Relaxed structures: F-43m BN(100) on Pmc21 ScAlN2(010) [wurtzite (10-10)]

8 cells of BN(100) on 3 of ScAlN2(010), with [011] along [001]; the film is strained by −2.4% and −3.4% in the plane and +1.3% along its normal. The learned potential PET-MAD placed the film on the substrate, for up to three pairs of terminations. DFT then relaxed up to 6 Å on each side of the interface, with the rest of the substrate held and the rest of the film rigid, and the same atoms of each slab alone.

The interface (24 Al, 64 B, 112 N and 24 Sc atoms), relaxed in r2SCAN+rVV10:
224
Lattice="0 4.9339 0 -9.9652 0 0 0 0 50.4" pbc="T T F"
Sc -6.649 4.903 6.929
Sc -3.328 4.903 6.929
Sc -0.006 4.903 6.929
N -6.65 2.862 6.954
N -3.328 2.862 6.954
N -0.006 2.862 6.954
Al -8.311 2.433 7.791
Al -4.989 2.433 7.791
Al -1.668 2.433 7.791
N -8.311 0.511 7.936
N -4.989 0.511 7.936
N -1.667 0.511 7.936
N -8.31 2.97 9.605
N -4.988 2.97 9.605
N -1.666 2.97 9.605
Al -8.309 4.844 9.725
Al -4.988 4.844 9.725
Al -1.666 4.844 9.725
N -6.648 0.309 10.63
N -3.326 0.309 10.63
N -0.005 0.309 10.63
Sc -6.647 2.473 10.678
Sc -3.325 2.473 10.678
Sc -0.004 2.473 10.678
Sc -6.644 0.003 12.747
Sc -3.322 0.003 12.747
Sc 0 0.003 12.747
N -6.644 2.775 12.795
N -3.322 2.775 12.795
N 0 2.775 12.795
Al -8.304 2.375 13.722
Al -4.983 2.375 13.722
Al -1.661 2.375 13.722
N -8.304 0.497 13.841
N -4.983 0.497 13.841
N -1.661 0.497 13.841
N -8.304 2.964 15.493
N -4.983 2.964 15.493
N -1.661 2.964 15.493
Al -8.304 4.842 15.612
Al -4.983 4.842 15.612
Al -1.661 4.842 15.612
N -6.644 0.308 16.539
N -3.322 0.308 16.539
N 0 0.308 16.539
Sc -6.644 2.47 16.587
Sc -3.322 2.47 16.587
Sc 0 2.47 16.587
Sc -6.644 0.003 18.662
Sc -3.322 0.003 18.662
Sc 0 0.003 18.662
N -6.644 2.775 18.71
N -3.322 2.775 18.71
N 0 2.775 18.71
Al -8.304 2.375 19.637
Al -4.983 2.375 19.637
Al -1.661 2.375 19.637
N -8.304 0.497 19.756
N -4.983 0.497 19.756
N -1.661 0.497 19.756
N -8.304 2.964 21.409
N -4.983 2.964 21.409
N -1.661 2.964 21.409
Al -8.304 4.842 21.527
Al -4.983 4.842 21.527
Al -1.661 4.842 21.527
N -6.644 0.308 22.455
N -3.322 0.308 22.455
N 0 0.308 22.455
Sc -6.644 2.47 22.502
Sc -3.322 2.47 22.502
Sc 0 2.47 22.502
Sc -9.963 0.012 24.471
N -9.963 2.826 24.529
Sc -6.568 4.932 24.613
Sc -3.394 4.932 24.613
N -6.559 2.773 24.706
N -3.403 2.773 24.706
N -8.291 0.574 25.462
N -1.671 0.574 25.462
Al -8.342 2.437 25.502
Al -1.62 2.437 25.502
Al -4.981 2.291 25.748
N -4.981 0.406 25.938
N -8.481 3.096 27.198
N -1.48 3.096 27.198
Al -8.4 4.916 27.166
Al -1.561 4.916 27.166
Al -4.981 4.695 27.801
N -4.981 2.741 28.024
N -9.963 0.584 28.118
N -6.892 0.211 28.225
N -3.07 0.211 28.225
Sc -7.14 2.248 28.5
Sc -2.821 2.248 28.5
Sc -9.963 3.396 28.745
B -9.963 1.235 29.421
B -4.981 2.231 29.535
B -7.271 4.635 29.551
B -2.689 4.635 29.551
N -8.748 1.823 30.089
N -1.213 1.823 30.089
N -8.592 4.307 30.172
N -1.369 4.307 30.172
N -6.166 1.975 30.296
N -3.795 1.975 30.296
N -6.194 4.4 30.382
N -3.767 4.4 30.382
B -8.683 0.628 31.122
B -1.278 0.628 31.122
B -8.691 3.09 31.101
B -1.269 3.091 31.101
B -6.177 0.71 31.199
B -3.784 0.71 31.199
B -6.215 3.191 31.237
B -3.746 3.191 31.237
N -9.963 0.633 32.022
N -9.963 3.118 32.014
N -7.476 0.686 32.075
N -4.981 0.703 32.133
N -2.485 0.686 32.075
N -7.488 3.11 32.086
N -2.473 3.11 32.086
N -4.981 3.163 32.144
B -9.963 1.891 32.966
B -7.478 1.9 33.001
B -4.981 1.924 33.025
B -2.483 1.9 33.002
B -9.963 4.351 32.97
B -7.48 4.368 32.989
B -4.981 4.388 33.022
B -2.481 4.368 32.989
N -8.717 1.903 33.906
N -6.226 1.903 33.906
N -3.735 1.903 33.906
N -1.244 1.903 33.906
N -8.717 4.37 33.906
N -6.226 4.37 33.906
N -3.735 4.37 33.906
N -1.244 4.37 33.906
B -8.717 0.669 34.822
B -6.226 0.669 34.822
B -3.735 0.669 34.822
B -1.244 0.669 34.822
B -8.717 3.136 34.822
B -6.226 3.136 34.822
B -3.735 3.136 34.822
B -1.244 3.136 34.822
N -9.963 0.669 35.735
N -7.472 0.669 35.735
N -4.981 0.669 35.735
N -2.489 0.669 35.735
N -9.963 3.136 35.735
N -7.472 3.136 35.735
N -4.981 3.136 35.735
N -2.489 3.136 35.735
B -9.963 1.902 36.652
B -7.472 1.902 36.652
B -4.981 1.902 36.652
B -2.489 1.902 36.652
B -9.963 4.369 36.652
B -7.472 4.369 36.652
B -4.981 4.369 36.652
B -2.489 4.369 36.652
N -8.717 1.903 37.565
N -6.226 1.903 37.565
N -3.735 1.903 37.565
N -1.244 1.903 37.565
N -8.717 4.37 37.565
N -6.226 4.37 37.565
N -3.735 4.37 37.565
N -1.244 4.37 37.565
B -8.717 0.669 38.481
B -6.226 0.669 38.481
B -3.735 0.669 38.481
B -1.244 0.669 38.481
B -8.717 3.136 38.481
B -6.226 3.136 38.481
B -3.735 3.136 38.481
B -1.244 3.136 38.481
N -9.963 0.669 39.394
N -7.472 0.669 39.394
N -4.981 0.669 39.394
N -2.489 0.669 39.394
N -9.963 3.136 39.394
N -7.472 3.136 39.394
N -4.981 3.136 39.394
N -2.489 3.136 39.394
B -9.962 1.903 40.299
B -7.471 1.902 40.299
B -4.98 1.903 40.299
B -2.489 1.902 40.299
B -9.963 4.37 40.299
B -7.471 4.37 40.299
B -4.98 4.37 40.299
B -2.488 4.37 40.299
N -8.726 1.902 41.215
N -6.218 1.902 41.215
N -3.743 1.902 41.215
N -1.236 1.902 41.215
N -8.71 4.369 41.215
N -6.234 4.369 41.215
N -3.727 4.369 41.215
N -1.252 4.369 41.215
B -8.717 0.669 42.134
B -6.226 0.67 42.134
B -3.735 0.669 42.134
B -1.243 0.67 42.134
B -8.717 3.136 42.134
B -6.226 3.136 42.134
B -3.734 3.136 42.134
B -1.243 3.136 42.134
N -4.982 0.686 43.049
N 0.001 0.686 43.049
N -7.473 3.153 43.049
N -2.49 3.153 43.049
N -7.473 0.651 43.053
N -2.49 0.651 43.053
N -9.964 3.118 43.053
N -4.981 3.118 43.053
B -7.474 1.903 43.46
B -2.492 1.903 43.46
B -4.983 4.37 43.46
B 0 4.37 43.46

The strained slab of F-43m BN(100) alone (64 B and 64 N atoms), relaxed in r2SCAN+rVV10:
128
Lattice="0 4.9339 0 -9.9652 0 0 0 0 26.88" pbc="T T F"
B -9.962 1.911 6.604
B -4.979 1.911 6.604
B -7.471 4.378 6.604
B -2.489 4.378 6.604
N -8.713 1.911 7.028
N -6.228 1.911 7.028
N -3.73 1.911 7.028
N -1.246 1.911 7.028
N -8.72 4.378 7.028
N -6.222 4.378 7.028
N -3.737 4.378 7.028
N -1.24 4.378 7.028
B -8.717 0.677 7.949
B -6.226 0.677 7.949
B -3.734 0.678 7.949
B -1.243 0.678 7.949
B -8.717 3.144 7.949
B -6.226 3.144 7.949
B -3.734 3.144 7.949
B -1.243 3.144 7.949
N -9.963 0.669 8.87
N -7.471 0.686 8.87
N -4.98 0.669 8.87
N -2.489 0.686 8.87
N -7.471 3.135 8.87
N -2.489 3.135 8.87
N -9.963 3.154 8.87
N -4.98 3.154 8.87
B -9.963 1.911 9.784
B -7.471 1.91 9.786
B -4.98 1.911 9.784
B -2.489 1.911 9.786
B -9.963 4.378 9.786
B -7.471 4.378 9.784
B -4.98 4.378 9.786
B -2.489 4.378 9.784
N -8.717 1.911 10.695
N -6.226 1.911 10.695
N -3.734 1.911 10.695
N -1.243 1.911 10.695
N -8.717 4.378 10.695
N -6.226 4.378 10.695
N -3.734 4.378 10.695
N -1.243 4.378 10.695
B -8.717 0.677 11.611
B -6.226 0.677 11.611
B -3.734 0.677 11.611
B -1.243 0.677 11.611
B -8.717 3.144 11.611
B -6.226 3.144 11.611
B -3.734 3.144 11.611
B -1.243 3.144 11.611
N -9.963 0.677 12.524
N -7.471 0.677 12.524
N -4.98 0.677 12.524
N -2.489 0.677 12.524
N -9.963 3.144 12.524
N -7.471 3.144 12.524
N -4.98 3.144 12.524
N -2.489 3.144 12.524
B -9.963 1.911 13.441
B -7.471 1.911 13.441
B -4.98 1.911 13.441
B -2.489 1.911 13.441
B -9.963 4.378 13.441
B -7.471 4.378 13.441
B -4.98 4.378 13.441
B -2.489 4.378 13.441
N -8.717 1.911 14.354
N -6.226 1.911 14.354
N -3.734 1.911 14.354
N -1.243 1.911 14.354
N -8.717 4.378 14.354
N -6.226 4.378 14.354
N -3.734 4.378 14.354
N -1.243 4.378 14.354
B -8.717 0.677 15.27
B -6.226 0.677 15.27
B -3.734 0.677 15.27
B -1.243 0.677 15.27
B -8.717 3.144 15.27
B -6.226 3.144 15.27
B -3.734 3.144 15.27
B -1.243 3.144 15.27
N -9.963 0.677 16.183
N -7.471 0.677 16.183
N -4.98 0.677 16.183
N -2.489 0.677 16.183
N -9.963 3.144 16.183
N -7.471 3.144 16.183
N -4.98 3.144 16.183
N -2.489 3.144 16.183
B -9.962 1.911 17.088
B -7.471 1.911 17.088
B -4.979 1.911 17.088
B -2.488 1.911 17.088
B -9.962 4.378 17.088
B -7.47 4.378 17.088
B -4.979 4.378 17.088
B -2.488 4.378 17.088
N -8.725 1.911 18.004
N -6.218 1.911 18.004
N -3.742 1.911 18.004
N -1.235 1.911 18.004
N -8.709 4.378 18.004
N -6.234 4.378 18.004
N -3.727 4.378 18.004
N -1.251 4.378 18.004
B -8.717 0.677 18.923
B -6.225 0.678 18.923
B -3.734 0.677 18.923
B -1.242 0.678 18.923
B -8.716 3.145 18.923
B -6.225 3.144 18.923
B -3.734 3.145 18.923
B -1.243 3.144 18.923
N -9.964 0.695 19.838
N -7.472 0.66 19.843
N -4.981 0.695 19.838
N -2.489 0.66 19.843
N -9.963 3.127 19.843
N -4.981 3.127 19.843
N -7.472 3.162 19.838
N -2.49 3.162 19.838
B -7.474 1.912 20.249
B -2.491 1.912 20.249
B -4.982 4.379 20.249
B 0 4.379 20.249
